Relaxed surfaces of SiSeO4 (C2/m)

Miller indices refer to the conventional cell with roughly a = 13.2 Å, b = 5.2 Å, c = 5.2 Å, beta = 98.0°. A slab's termination, or an adsorbate's site, needn't be the most stable one. Unless it was free, the lattice is the bulk crystal's, which may come from another functional.

A (100) slab (16 O, 4 Se and 4 Si atoms), relaxed in r2SCAN+rVV10:
24
Lattice="5.1715 0 0 0 5.2147 0 0 0 28.0328" pbc="T T F"
O 0 1.576 6.979
Se 0 1.446 8.555
O 1.261 0.208 8.9
O 3.91 0.208 8.9
Si 2.586 0.265 9.829
O 2.586 1.606 10.724
O 2.586 4.192 10.775
Si 2.586 2.888 11.693
O 1.248 2.932 12.62
O 3.924 2.932 12.62
Se 0 1.724 12.957
O 2.586 0.395 13.459
O 0 1.695 14.574
Se 2.586 0.366 15.075
O 1.338 4.373 15.413
O 3.834 4.373 15.413
Si 0 4.417 16.339
O 0 0.484 17.309
O 0 3.113 17.258
Si 0 1.825 18.203
O 1.325 1.882 19.133
O 3.847 1.882 19.133
Se 2.586 0.644 19.477
O 2.586 0.514 21.054
